Relaxed point defects in Hf2ON2 (P1)

Each is one defect in a periodic cell, named by the atoms that it adds and removes. Nearby atoms may have rearranged, and its site needn't be the most stable one. Unless it was free, the lattice is the bulk crystal's, which may come from another functional.

One interstitial Cu atom (CuHf64N64O32, charge +1), relaxed in r2SCAN:
161
Lattice="11.5707 -8.2058 -0.002 11.5831 4.0744 -7.1282 11.5758 4.1282 7.1274" pbc="T T T"
Hf 11.586 4.068 -7.126
Hf 20.176 -1.674 -6.834
Hf 14.407 2.454 -6.777
Hf 16.938 0.245 -6.523
N 19.412 -2.925 -5.34
Hf 11.139 1.287 -5.284
Hf 19.819 1.304 -5.282
O 10.586 3.46 -5.315
N 16.4 -1.242 -5.097
Hf 19.966 -5.026 -4.992
Hf 14.342 -0.881 -5.011
Hf 22.997 -0.881 -5.037
O 20.787 -0.574 -4.962
Hf 17.076 3.199 -4.988
Hf 14.467 5.061 -4.863
Hf 17.364 -3.128 -4.834
N 15.008 2.956 -4.8
N 17.777 1.195 -4.737
Hf 11.583 -2.131 -3.526
Hf 20.273 -2.138 -3.527
N 23.522 0.388 -3.451
N 11.989 1.903 -3.46
N 20.674 1.916 -3.462
Hf 17.368 6.092 -3.521
N 13.734 -2.171 -3.369
N 22.411 -2.17 -3.377
N 14.869 0.404 -3.448
Hf 25.517 -0.237 -3.262
Hf 8.248 -0.135 -3.267
Hf 16.925 -0.118 -3.272
Hf 14.007 -4.269 -3.233
Hf 22.699 -4.268 -3.231
O 16.148 -3.829 -3.173
Hf 19.807 3.952 -3.23
O 13.258 4.373 -3.165
N 20.511 -4.186 -3.116
O 18.186 -1.943 -3.065
N 17.618 4.043 -3.11
Hf 16.904 -5.957 -3.031
O 26.848 -1.968 -3.049
Hf 14.01 2.259 -3.027
Hf 22.697 2.263 -3.029
Hf 22.738 -0.751 -1.786
Hf 5.407 -0.742 -1.781
Hf 14.086 -0.746 -1.793
N 9.197 1.073 -1.784
N 17.881 1.087 -1.792
O 11.819 -0.981 -1.735
O 20.508 -0.975 -1.742
O 29.183 -0.954 -1.703
N 26.501 1.054 -1.716
O 18.163 -4.864 -1.591
O 15.269 3.352 -1.569
O 23.961 3.358 -1.567
Hf 14.215 -6.991 -1.487
Hf 11.331 1.223 -1.479
Hf 20.016 1.237 -1.481
Hf 8.427 -2.9 -1.359
Hf 17.098 -2.903 -1.43
Hf 25.779 -2.932 -1.355
N 7.418 -1.079 -1.403
N 16.099 -1.075 -1.42
N 24.756 -1.109 -1.411
Hf 22.894 5.297 -1.362
Hf 11.601 -5.123 -1.262
Hf 20.29 -5.118 -1.257
N 13.764 -4.947 -1.264
Hf 28.801 1.23 -1.275
Hf 17.402 3.096 -1.255
N 10.88 3.269 -1.258
N 19.562 3.279 -1.261
N 4.815 1.22 -1.164
N 13.503 1.226 -1.161
N 22.186 1.233 -1.165
Hf 26.071 3.125 -1.207
Hf 8.687 0.003 -0.002
Hf 17.375 0.009 -0.018
Hf 26.026 -0.022 0.019
N 7.457 -3.993 0.134
N 16.142 -4.005 0.075
N 18.16 -2.032 0.141
O 5.034 -1.684 0.133
O 13.714 -1.697 0.11
O 22.395 -1.694 0.127
N 13.241 4.19 0.132
N 21.927 4.2 0.124
O 19.508 6.505 0.132
N 9.452 -2.031 0.22
N 26.803 -2.041 0.221
N 23.927 6.169 0.216
Hf 17.264 -5.782 0.254
Hf 11.504 -1.627 0.341
Hf 20.208 -1.624 0.337
Hf 14.373 2.433 0.269
Hf 23.048 2.434 0.279
N 11.831 -3.747 0.372
N 20.514 -3.742 0.382
Hf 28.87 -1.653 0.369
N 2.05 0.422 0.446
N 10.733 0.422 0.45
N 19.42 0.423 0.442
N 17.624 4.461 0.386
N 26.305 4.471 0.397
O 10.662 -6.301 0.467
N 28.074 0.405 0.506
O 7.773 1.902 0.462
O 16.459 1.91 0.46
O 25.135 1.91 0.482
Hf 14.016 -3.868 0.568
Hf 22.71 -3.858 0.586
Hf 19.831 4.353 0.59
Hf 16.985 -2.811 1.677
Hf 25.594 -2.799 1.847
O 7.686 -0.604 1.815
O 16.389 -0.602 1.775
O 25.035 -0.622 1.814
N 4.936 1.22 1.794
N 13.619 1.202 1.789
N 22.3 1.196 1.789
N 13.466 -5.342 2.028
N 10.6 2.883 2.031
N 19.286 2.881 2.027
Hf 20.124 -4.95 2.103
O 17.897 -4.643 2.131
Hf 22.844 -0.899 2.143
Hf 14.166 -0.849 2.076
Hf 17.238 3.255 2.106
O 14.992 3.54 2.176
O 23.679 3.547 2.172
N 14.846 -2.93 2.298
N 12.116 -1.123 2.321
N 20.774 -1.129 2.328
N 29.476 -1.13 2.332
Hf 11.559 1 2.268
Hf 20.251 1 2.261
N 23.548 -2.904 2.383
N 20.67 5.303 2.385
Hf 14.48 1.995 3.603
N 20.642 -3.673 3.686
N 17.73 -2.179 3.663
N 26.451 -2.173 3.663
N 17.767 4.526 3.683
N 7.93 1.977 3.763
N 16.622 1.977 3.763
Hf 22.705 -4.212 3.86
Cu 15.785 -2.485 3.852
Hf 16.941 -0.085 3.918
N 14.742 -0.085 4.007
N 23.403 -0.059 4.013
O 10.363 0.306 3.958
O 19.05 0.303 3.963
Hf 19.773 -1.819 4.096
O 12.398 2.178 4.073
O 21.077 2.178 4.074
Hf 19.873 -4.833 5.341
N 23.656 -3.009 5.343
O 14.713 3.141 5.395
O 21.044 -0.734 5.547
N 10.309 3.048 5.722
N 16.681 -0.785 5.901
N 19.31 -2.844 5.986

One interstitial P atom (Hf32N32O16P, charge -3), loosely relaxed in r2SCAN:
81
Lattice="5.7817 -4.076 7.1268 5.7941 8.2042 0.0006 -5.789 4.1298 7.1288" pbc="T T T"
Hf 5.798 8.186 0.034
Hf 2.447 4.383 0.621
O 4.761 7.635 1.817
Hf 5.234 5.316 2.047
N 1.97 2.92 2.117
Hf -0.109 3.215 2.113
N 3.137 5.486 2.316
Hf 2.954 1.042 2.361
N 0.222 4.576 3.627
N 6.278 6.246 3.61
N -0.773 2.021 3.763
Hf 2.331 4.393 3.876
Hf 5.339 8.147 3.854
O 1.619 0.384 3.969
N 3.104 8.282 3.979
P 4.639 3.795 4.06
Hf 8.251 6.388 4.083
O 3.955 1.261 4.175
Hf 8.26 3.313 5.345
Hf -0.396 3.408 5.319
O -2.661 3.184 5.404
N 3.093 5.513 5.426
O 3.687 -0.888 5.589
O 6.363 2.446 5.571
N 1.644 3.087 5.628
Hf 5.5 5.479 5.591
O 0.756 7.563 5.589
Hf 2.651 1.246 5.683
Hf -3.139 5.357 5.702
N 5.046 7.517 5.813
Hf -0.29 9.457 5.846
Hf 5.833 -1.006 5.852
N 7.615 5.302 5.936
Hf 2.877 7.437 5.852
N -0.968 5.392 5.957
Hf 2.891 4.17 7.055
N 1.664 0.114 7.207
O -0.729 2.457 7.227
N 3.652 2.092 7.319
O 8.026 2.53 7.309
N -1.256 8.346 7.325
Hf 2.759 -1.642 7.354
Hf -0.061 6.591 7.419
N 0.779 10.307 7.365
N 6.061 0.345 7.547
Hf 5.707 2.436 7.458
Hf -2.985 2.538 7.509
N 4.947 4.55 7.484
N 3.196 8.665 7.549
O 4.868 -2.192 7.621
N -3.748 4.583 7.607
O 1.98 6.027 7.67
Hf 5.364 8.497 7.697
Hf 2.46 1.341 8.914
O 1.915 3.496 8.861
N -0.787 5.293 8.856
N 7.747 5.422 8.9
N 4.854 7.031 9.12
O 0.708 7.712 9.117
O 3.413 -0.514 9.238
Hf -0.273 3.199 9.229
Hf 8.348 3.354 9.202
Hf 2.773 7.38 9.211
Hf 5.731 5.136 9.353
N 0.419 1.205 9.49
N -2.352 3.01 9.453
N 6.293 3.042 9.46
Hf 0.127 5.996 10.657
Hf 8.639 6.207 10.71
N 3.268 1.95 10.78
N 2.267 6.031 10.786
N 3.295 8.648 10.819
Hf 2.458 3.942 11.015
Hf 5.34 8.121 10.996
N 0.354 3.873 11.092
O 4.58 4.435 11.089
Hf 5.268 2.358 11.232
O 6.581 6.337 11.229
N 0.515 1.112 12.479
N 4.509 7.199 12.866
N 2.215 3.325 13.021

One interstitial P atom (Hf32N32O16P, charge -1), loosely relaxed in r2SCAN:
81
Lattice="5.7817 -4.076 7.1268 5.7941 8.2042 0.0006 -5.789 4.1298 7.1288" pbc="T T T"
Hf 5.783 8.201 0.008
Hf 2.469 4.424 0.601
O 4.799 7.572 1.81
Hf 5.35 5.398 1.856
N 1.975 2.878 1.969
Hf -0.121 3.261 2.064
Hf 2.622 7.33 2.13
Hf 2.896 0.981 2.345
N 3.302 5.323 2.389
N -0.689 1.915 3.644
Hf -2.836 2.023 3.556
N 0.431 4.535 3.651
N 6.213 6.021 3.666
Hf 2.437 3.997 3.857
Hf 5.327 8.052 3.875
O 1.683 0.282 3.972
N 3.17 8.108 3.998
O 3.712 2.168 4.078
Hf -0.364 6.387 4.109
Hf 8.247 6.364 4.105
Hf -0.558 3.363 5.301
Hf 8.332 3.386 5.34
N 3.407 5.204 5.325
O 6.041 3.146 5.393
O 3.688 -0.722 5.544
O -2.586 2.476 5.593
O 0.825 7.482 5.567
Hf 2.574 1.259 5.716
N 1.573 3.061 5.686
Hf 5.553 5.35 5.653
Hf -0.25 9.423 5.761
Hf 5.795 -0.926 5.852
N 7.717 5.332 5.943
Hf 2.96 7.224 5.871
N 5.094 7.394 5.872
N -0.957 5.39 6.031
Hf -3.122 5.593 6.134
Hf 2.878 4.121 7.087
N 1.624 0.131 7.2
N 3.661 2.111 7.26
O -0.713 2.451 7.286
O 7.948 2.473 7.25
N -1.228 8.308 7.266
Hf 2.809 -1.63 7.363
Hf -0.046 6.589 7.442
N 0.747 10.25 7.372
N 6.072 0.422 7.489
Hf -2.998 2.376 7.542
Hf 5.708 2.515 7.465
O 4.882 -2.203 7.581
N 4.937 4.56 7.579
O 2.012 6.028 7.604
N 3.176 8.525 7.583
N -3.78 4.462 7.703
Hf 5.349 8.491 7.721
Hf 2.392 1.323 8.843
O 3.602 -0.45 8.919
O 1.891 3.512 8.893
N -0.859 5.358 8.925
N 7.85 5.357 8.898
Hf -0.304 3.25 9.23
N 4.881 7.016 9.186
Hf 2.842 7.35 9.285
O 0.555 7.677 9.322
Hf 5.801 5.129 9.408
N 0.378 1.263 9.49
N -2.331 3.002 9.51
N 6.339 3.016 9.451
N 3.423 1.984 10.611
Hf 0.016 6.133 10.736
N 3.362 8.651 10.827
N 2.175 6.08 10.899
Hf 2.441 4.008 10.988
Hf 5.5 8.14 11.013
N 0.258 4.094 11.112
O 4.576 4.399 11.086
P 3.019 0.395 11.236
O 6.584 6.227 11.217
N 0.523 1.214 12.58
N 4.557 7.187 12.849
N 2.189 3.497 12.96

One interstitial P atom (Hf32N32O16P, charge +1), loosely relaxed in r2SCAN:
81
Lattice="5.7817 -4.076 7.1268 5.7941 8.2042 0.0006 -5.789 4.1298 7.1288" pbc="T T T"
Hf 2.458 4.35 0.572
O 4.785 7.56 1.798
Hf 5.277 5.376 1.948
N 1.934 2.884 2.022
Hf -0.125 3.213 2.085
Hf 2.9 1.031 2.311
N 3.269 5.306 2.397
Hf 2.913 10.206 3.578
N -0.742 1.945 3.739
Hf 5.736 1.962 3.699
N 0.394 4.486 3.651
N 6.199 6.053 3.685
Hf 2.441 3.972 3.858
Hf 5.338 8.064 3.898
O 1.671 0.295 3.978
N 3.148 8.145 3.984
O 3.676 2.143 4.107
Hf 8.222 6.391 4.11
O -2.635 3.178 5.343
Hf -0.375 3.381 5.314
N 3.398 5.188 5.328
O 0.752 7.204 5.318
O 6.035 3.124 5.448
Hf 8.306 3.369 5.383
O 3.683 -0.724 5.574
N 1.627 3.055 5.717
Hf 5.538 5.347 5.663
Hf -0.245 9.347 5.661
Hf 2.595 1.213 5.771
Hf 2.893 7.161 5.763
Hf 5.813 -1.013 5.878
N 5.06 7.377 5.871
N -1.008 5.312 5.974
N 7.71 5.346 5.967
Hf 2.884 4.122 7.134
N -1.195 8.354 7.228
N 1.631 0.105 7.254
N 3.638 2.084 7.348
O 7.94 2.414 7.258
O -0.699 2.48 7.262
Hf 2.78 -1.647 7.395
Hf -0.114 6.544 7.392
N 3.215 8.746 7.409
N 0.912 10.355 7.385
N 6.046 0.366 7.503
Hf 5.694 2.476 7.465
Hf -2.769 2.794 7.464
P 1.545 8.791 7.474
O 4.871 -2.211 7.591
N 4.919 4.545 7.566
N -3.729 4.614 7.577
O 1.988 6.065 7.624
Hf 5.363 8.464 7.716
O 1.887 3.52 8.935
N -0.857 5.286 8.917
N 7.817 5.329 8.904
Hf 2.43 1.33 8.966
N 4.749 7.007 9.135
Hf 8.368 3.241 9.233
O 3.422 -0.531 9.273
Hf -0.261 3.241 9.303
Hf 2.694 7.354 9.34
N 6.296 3.007 9.411
Hf 5.761 5.126 9.365
N 0.391 1.199 9.509
N -2.351 3.03 9.477
O 0.183 7.609 9.594
N 3.241 1.962 10.781
N 3.287 8.656 10.832
N 2.145 6.097 10.916
Hf 2.437 3.991 11.028
Hf 5.344 8.112 10.987
Hf 5.313 2.244 11.135
O 4.567 4.445 11.074
N 0.269 4.015 11.162
O 6.61 6.304 11.185
N 0.491 1.111 12.473
Hf 2.644 1.305 12.732
N 4.549 7.131 12.873
N 2.201 3.329 12.998
Hf 5.784 8.258 14.251

One interstitial P atom (Hf32N32O16P, charge +3), loosely relaxed in r2SCAN:
81
Lattice="5.7817 -4.076 7.1268 5.7941 8.2042 0.0006 -5.789 4.1298 7.1288" pbc="T T T"
P 1.597 2.119 0.46
Hf 2.577 4.62 0.575
Hf 5.382 5.454 1.845
O 4.775 7.607 1.829
N 2.059 2.837 1.882
Hf 2.571 7.374 2.159
N 3.297 5.334 2.378
Hf 3.047 0.927 2.452
N 0.42 4.504 3.609
Hf 2.88 10.187 3.593
N -0.746 1.974 3.704
N 6.176 6.057 3.663
Hf 2.48 4.023 3.868
Hf 5.331 8.082 3.892
O 1.674 0.306 3.973
N 3.133 8.169 4.023
O 3.716 2.191 4.053
Hf -0.411 6.401 4.094
Hf 8.189 6.374 4.101
Hf -0.335 3.349 5.316
Hf 8.269 3.412 5.315
N 3.365 5.211 5.316
O -2.66 3.102 5.413
O 6.032 3.141 5.385
O 3.637 -0.698 5.514
Hf 5.505 5.356 5.628
O 0.781 7.479 5.561
N 1.646 3.07 5.694
Hf -0.226 9.449 5.746
Hf 2.615 1.225 5.78
Hf 5.668 -1.052 5.918
N -0.951 5.311 5.926
N 7.644 5.355 5.926
Hf 2.916 7.232 5.872
N 5.062 7.398 5.871
Hf 11.42 4.132 7.083
Hf 2.879 4.151 7.117
N 1.623 0.19 7.249
N -1.218 8.386 7.236
N 3.64 2.11 7.349
O -0.735 2.442 7.264
O 7.932 2.517 7.254
N 0.773 10.391 7.347
Hf 2.619 -1.667 7.386
Hf -0.122 6.551 7.392
O 4.525 -2.257 7.487
N 6.039 0.403 7.481
Hf -2.948 2.459 7.487
Hf 5.684 2.523 7.461
N 3.128 8.625 7.508
N 4.908 4.563 7.557
N -3.63 4.7 7.621
O 1.962 6.05 7.582
Hf 5.343 8.493 7.704
Hf 2.443 1.34 8.937
N 7.762 5.348 8.945
O 1.931 3.55 8.99
N -0.772 5.292 8.951
N 4.792 7.023 9.135
Hf 5.52 -0.785 9.185
Hf 2.744 7.385 9.22
O 3.414 -0.487 9.302
Hf -0.259 3.202 9.268
O 0.517 7.685 9.291
N 6.293 3.013 9.439
Hf 5.713 5.133 9.397
N 0.412 1.223 9.525
N -2.353 3.006 9.452
Hf 0.054 6.125 10.746
N 3.304 1.992 10.797
N 3.27 8.661 10.8
N 2.174 6.068 10.882
Hf 2.423 3.989 10.973
Hf 5.332 8.114 10.964
O 4.561 4.424 11.114
N 0.323 4.032 11.209
O 6.59 6.331 11.205
N 0.517 1.075 12.465
Hf 2.727 1.088 12.534
N 4.486 7.176 12.851
N 2.237 3.016 13.384

One interstitial P atom (Hf32N32O16P, charge +5), loosely relaxed in r2SCAN:
81
Lattice="5.7817 -4.076 7.1268 5.7941 8.2042 0.0006 -5.789 4.1298 7.1288" pbc="T T T"
Hf 2.53 4.215 0.522
Hf 5.523 5.424 1.76
O 4.78 7.517 1.759
N 1.944 2.809 2.022
Hf -0.15 2.973 2.117
Hf 2.912 0.943 2.249
P 1.005 5.45 2.353
N 2.65 5.414 2.447
N 0.408 4.639 3.634
N 6.199 6.039 3.642
Hf 2.882 10.242 3.632
N -0.71 1.978 3.824
O 1.699 0.282 3.943
Hf 5.369 8.054 3.925
Hf 2.566 3.839 3.996
N 3.175 8.177 3.953
O 3.749 2.134 4.077
Hf 8.245 6.366 4.068
Hf -0.604 6.497 4.27
O 6.018 3.176 5.311
Hf 8.313 3.371 5.31
N 3.445 5.16 5.308
O -2.652 3.181 5.388
Hf -0.394 3.385 5.392
O 3.696 -0.732 5.56
Hf 5.577 5.38 5.608
O 0.771 7.516 5.595
Hf 5.784 -1.135 5.716
Hf 2.624 1.165 5.744
N 1.628 3.055 5.69
Hf -3.153 5.29 5.663
Hf -0.261 9.456 5.731
Hf 2.926 7.225 5.833
N 5.088 7.392 5.843
N 7.725 5.354 5.941
N -0.985 5.369 5.977
Hf 2.894 4.13 7.129
N 1.67 0.121 7.242
O -0.734 2.429 7.203
O 7.924 2.496 7.194
N 3.693 2.073 7.277
Hf 5.664 2.63 7.274
N 0.805 10.276 7.346
Hf 2.762 -1.617 7.365
Hf -0.059 6.561 7.44
N -1.224 8.383 7.358
Hf -2.922 2.47 7.466
N 3.175 8.568 7.472
O 4.943 -2.139 7.575
N -3.752 4.523 7.56
N 4.963 4.536 7.586
O 1.996 6.021 7.554
Hf 5.368 8.469 7.689
N 6.16 0.683 8.124
O 1.929 3.488 8.922
N -0.823 5.315 8.894
N 7.776 5.373 8.907
Hf 2.477 1.321 8.969
Hf 8.518 3.463 9.12
N 4.838 6.99 9.133
Hf -0.275 3.206 9.216
Hf 2.776 7.366 9.207
O 3.456 -0.563 9.293
O 0.575 7.68 9.264
N -2.343 2.972 9.417
Hf 5.74 5.178 9.404
N 0.425 1.209 9.478
N 6.316 2.923 9.508
Hf 0.029 6.105 10.683
N 3.251 1.973 10.838
N 3.309 8.644 10.77
N 2.158 6.069 10.856
Hf 5.341 8.112 10.935
Hf 2.388 3.994 10.991
N 0.245 4.037 11.097
O 4.565 4.431 11.109
O 6.604 6.287 11.224
N 0.495 1.108 12.421
N 4.542 7.188 12.838
N 2.059 3.327 13.03
Hf 5.808 8.231 14.22

One interstitial P atom (Hf32N32O16P, charge -2, atomic moments summing to 0.7 μB), loosely relaxed in r2SCAN:
81
Lattice="5.7817 -4.076 7.1268 5.7941 8.2042 0.0006 -5.789 4.1298 7.1288" pbc="T T T"
Hf 0.007 0.009 0.002
Hf 2.468 4.371 0.576
O 4.808 7.609 1.817
Hf 5.344 5.412 1.895
N 1.945 2.948 2.12
Hf -0.159 3.171 2.062
Hf 2.927 1.035 2.328
N 3.289 5.386 2.319
N 0.046 4.518 3.563
Hf 2.876 10.228 3.586
N -0.769 1.954 3.736
Hf 2.135 4.436 3.743
N 6.237 6.103 3.686
Hf 5.332 8.101 3.869
O 1.643 0.326 3.956
N 3.131 8.219 3.998
Hf -0.438 6.433 4.109
Hf 8.269 6.397 4.085
O 3.957 1.426 4.165
P 4.222 3.829 4.815
Hf 8.302 3.316 5.332
Hf -0.451 3.398 5.292
N 3.406 5.355 5.251
O -2.678 3.171 5.395
O 6.323 2.6 5.508
O 3.689 -0.828 5.564
O 0.782 7.593 5.593
Hf 2.634 1.314 5.699
N 1.542 3.11 5.655
Hf 5.66 5.54 5.748
Hf 5.829 -0.969 5.814
Hf 2.902 7.285 5.831
Hf -0.27 9.447 5.796
N 5.065 7.518 5.853
N 7.733 5.296 5.961
N -0.97 5.402 5.962
Hf 2.959 4.103 7.037
N 1.653 0.12 7.212
O -0.775 2.456 7.235
O 8.018 2.449 7.303
N -1.224 8.346 7.279
Hf 2.789 -1.619 7.377
N 3.645 2.037 7.4
Hf -0.068 6.586 7.386
N 0.762 10.312 7.38
N 6.059 0.342 7.499
Hf 5.695 2.437 7.459
Hf -2.976 2.532 7.49
O 2.009 6.044 7.522
N 3.151 8.634 7.498
O 4.856 -2.198 7.584
N -3.748 4.586 7.592
N 4.967 4.581 7.57
Hf 5.358 8.533 7.701
O 1.922 3.505 8.861
N -0.815 5.338 8.867
N 7.8 5.366 8.903
Hf 2.454 1.328 8.962
N 4.848 7.041 9.124
O 3.398 -0.543 9.249
Hf -0.263 3.244 9.21
Hf 2.786 7.389 9.199
Hf 8.344 3.263 9.266
O 0.596 7.694 9.256
N -2.353 3.025 9.447
N 6.292 3.027 9.427
Hf 5.772 5.14 9.391
N 0.391 1.243 9.497
Hf 0.08 6.081 10.679
N 3.279 1.964 10.79
N 2.241 6.052 10.763
N 3.295 8.651 10.794
Hf 2.466 3.965 10.973
Hf 5.349 8.137 10.979
N 0.353 3.981 11.066
O 4.595 4.44 11.094
O 6.596 6.341 11.212
N 0.513 1.14 12.464
Hf 2.648 1.312 12.785
N 4.53 7.201 12.844
N 2.216 3.347 12.988

One interstitial P atom (Hf32N32O16P, atomic moments summing to 0.7 μB), loosely relaxed in r2SCAN:
81
Lattice="5.7817 -4.076 7.1268 5.7941 8.2042 0.0006 -5.789 4.1298 7.1288" pbc="T T T"
Hf 2.469 4.433 0.606
O 4.803 7.577 1.807
Hf 5.352 5.402 1.852
N 1.973 2.878 1.969
Hf -0.121 3.253 2.058
Hf 2.623 7.332 2.126
Hf 2.901 0.979 2.36
N 3.302 5.326 2.391
Hf 2.94 10.198 3.569
N -0.716 1.946 3.663
N 0.398 4.52 3.664
N 6.211 6.027 3.661
Hf 2.436 3.999 3.851
Hf 5.336 8.058 3.874
O 1.676 0.288 3.977
N 3.169 8.119 3.998
O 3.713 2.181 4.077
Hf -0.358 6.399 4.108
Hf 8.246 6.362 4.104
Hf -0.48 3.345 5.335
Hf 8.33 3.386 5.341
N 3.405 5.199 5.324
O 6.045 3.148 5.388
O 3.695 -0.725 5.54
O -2.563 2.538 5.586
Hf 5.556 5.35 5.645
O 0.822 7.471 5.559
Hf 2.597 1.243 5.712
N 1.582 3.049 5.69
Hf -0.254 9.422 5.759
Hf 5.809 -0.936 5.852
N 7.718 5.334 5.946
Hf 2.961 7.22 5.868
N 5.094 7.395 5.862
N -0.953 5.365 6.006
Hf -3.069 5.633 6.23
Hf 2.892 4.127 7.094
Hf 0.006 12.318 7.134
N 1.638 0.125 7.194
N 3.666 2.111 7.257
O -0.699 2.441 7.294
O 7.947 2.472 7.252
N -1.228 8.298 7.262
Hf 2.817 -1.639 7.366
Hf -0.042 6.581 7.444
N 0.753 10.249 7.362
N 6.062 0.418 7.485
Hf -2.986 2.382 7.537
Hf 5.714 2.513 7.459
O 4.892 -2.202 7.554
N 4.94 4.558 7.574
O 2.014 6.028 7.602
N 3.18 8.529 7.57
N -3.783 4.46 7.729
Hf 5.353 8.48 7.717
Hf 2.395 1.325 8.806
O 1.897 3.508 8.897
N 7.846 5.349 8.898
N -0.859 5.354 8.918
O 3.576 -0.477 8.984
Hf -0.301 3.243 9.235
N 4.873 7.012 9.184
Hf 2.832 7.353 9.272
O 0.558 7.674 9.31
N 6.337 3.007 9.45
Hf 5.798 5.126 9.399
N 0.379 1.253 9.481
N -2.328 3.002 9.514
N 3.398 1.97 10.616
Hf 0.017 6.136 10.733
N 3.351 8.649 10.822
N 2.174 6.082 10.895
Hf 2.433 4.026 10.99
Hf 5.461 8.133 10.995
N 0.26 4.094 11.116
O 4.578 4.391 11.079
P 2.819 0.491 11.24
O 6.592 6.239 11.217
N 0.58 1.186 12.557
N 4.556 7.188 12.846
N 2.193 3.501 12.967

One interstitial P atom (Hf32N32O16P, charge +2, atomic moments summing to 0.6 μB), loosely relaxed in r2SCAN:
81
Lattice="5.7817 -4.076 7.1268 5.7941 8.2042 0.0006 -5.789 4.1298 7.1288" pbc="T T T"
P 1.611 2.119 0.451
Hf 5.368 5.446 1.836
O 4.776 7.614 1.835
N 2.073 2.836 1.859
Hf 2.561 7.364 2.167
N 3.28 5.341 2.341
Hf 3.052 0.914 2.448
N 0.418 4.507 3.605
Hf 2.881 10.187 3.588
N -0.734 1.973 3.698
N 6.174 6.049 3.658
Hf 2.485 4.025 3.84
Hf 5.333 8.079 3.891
O 1.676 0.298 3.976
O 3.716 2.188 4.041
N 3.14 8.178 4.032
Hf -0.418 6.398 4.094
Hf 8.189 6.352 4.103
Hf -0.33 3.343 5.314
Hf 8.268 3.331 5.311
N 3.367 5.203 5.298
O -2.655 3.092 5.409
O 6.031 3.123 5.378
O 3.632 -0.713 5.522
Hf 5.509 5.349 5.625
O 0.783 7.469 5.552
N 1.65 3.063 5.68
Hf -0.268 9.442 5.75
Hf 2.617 1.225 5.776
Hf 5.658 -1.062 5.932
N -0.958 5.303 5.926
N 7.646 5.334 5.928
Hf 2.919 7.227 5.87
N 5.072 7.391 5.872
Hf 2.868 4.14 7.128
Hf 11.424 4.123 7.092
N 1.626 0.196 7.253
N 3.649 2.109 7.337
O -0.729 2.439 7.261
O 7.916 2.614 7.305
N -1.194 8.357 7.254
N 0.772 10.389 7.35
Hf 2.609 -1.672 7.382
Hf -0.112 6.547 7.389
O 4.528 -2.245 7.514
N 6.054 0.417 7.477
Hf -2.941 2.454 7.495
Hf 5.683 2.541 7.466
N 3.135 8.627 7.488
Hf 8.346 0.584 7.59
N 4.905 4.567 7.555
N -3.637 4.692 7.619
O 1.966 6.057 7.561
Hf 5.347 8.497 7.705
Hf 2.433 1.393 8.948
O 1.881 3.522 8.922
N -0.769 5.288 8.946
N 7.753 5.358 8.952
N 4.795 7.027 9.13
Hf 5.518 -0.781 9.177
Hf 2.74 7.384 9.215
O 3.423 -0.463 9.315
Hf -0.207 3.213 9.283
O 0.52 7.695 9.284
N 6.279 3.019 9.45
Hf 5.706 5.14 9.402
N 0.407 1.216 9.535
N -2.352 2.998 9.454
Hf 0.068 6.115 10.728
N 3.288 2.034 10.808
N 2.164 6.077 10.797
N 3.264 8.644 10.807
Hf 5.324 8.111 10.967
O 4.583 4.436 11.12
N 0.32 4.036 11.235
O 6.59 6.335 11.21
Hf 2.447 4.047 11.274
N 0.509 1.072 12.469
Hf 2.721 1.067 12.521
N 4.494 7.186 12.859
N 2.243 2.99 13.356

One interstitial P atom (Hf32N32O16P, charge +4, atomic moments summing to 0.7 μB), loosely relaxed in r2SCAN:
81
Lattice="5.7817 -4.076 7.1268 5.7941 8.2042 0.0006 -5.789 4.1298 7.1288" pbc="T T T"
Hf 2.44 4.333 0.521
Hf 5.521 5.33 1.597
O 4.852 7.569 1.837
N 1.915 2.893 2.005
Hf -0.167 3.265 2.074
Hf 2.888 0.979 2.244
N 3.424 5.267 2.54
Hf 5.784 2.006 3.612
Hf -2.914 2.091 3.615
N 0.375 4.517 3.673
N -0.77 2.002 3.763
N 5.843 5.751 3.761
O 1.607 0.197 3.936
Hf 2.316 3.79 3.855
P 4.188 5.806 3.863
Hf 5.283 8.182 3.914
N 3.039 8.272 4.041
O 3.674 2.101 4.078
Hf -0.45 6.392 4.093
Hf 8.288 6.421 4.134
N 3.515 5.147 5.184
Hf 8.306 3.364 5.337
O -2.648 3.195 5.39
Hf -0.423 3.409 5.36
O 3.682 -0.739 5.51
O 6.05 3.169 5.482
O 0.781 7.493 5.549
N 1.625 3.053 5.722
Hf 2.624 1.204 5.777
Hf 5.824 -0.98 5.85
N 5.066 7.398 5.887
Hf 5.72 5.348 5.982
N -0.977 5.369 5.952
N 7.758 5.379 5.966
Hf 2.889 7.361 5.957
N 1.653 0.115 7.249
Hf 2.865 4.08 7.166
N 0.823 10.309 7.246
N 3.648 2.078 7.34
O 7.984 2.408 7.317
O -0.751 2.46 7.253
N -1.216 8.37 7.25
Hf 2.826 -1.596 7.425
Hf -0.088 6.543 7.369
N 6.044 0.387 7.496
Hf -2.93 2.545 7.45
Hf 5.715 2.459 7.503
O 2.024 6.03 7.487
N 3.147 8.63 7.525
O 4.877 -2.158 7.592
N -3.733 4.56 7.565
N 4.865 4.541 7.655
Hf 5.371 8.519 7.729
O 1.898 3.544 8.911
N -0.846 5.354 8.92
N 7.807 5.373 8.892
Hf 2.442 1.359 8.986
N 4.831 7.036 9.145
Hf 8.343 3.407 9.207
O 0.603 7.678 9.212
O 3.423 -0.499 9.27
Hf -0.298 3.257 9.263
Hf 2.784 7.371 9.25
N 0.403 1.26 9.512
N -2.377 3.007 9.466
N 6.343 3.03 9.458
Hf 5.742 5.163 9.454
N 3.295 1.99 10.79
N 3.263 8.675 10.807
N 2.144 6.111 10.887
Hf 2.435 4.011 11.018
Hf 5.345 8.171 10.987
N 0.26 4.1 11.134
O 4.566 4.448 11.086
O 6.581 6.358 11.184
N 0.507 1.155 12.468
Hf 2.642 1.293 12.765
Hf 5.51 5.389 12.79
N 4.52 7.206 12.845
N 2.196 3.355 13.006
Hf 0.003 0.078 14.245
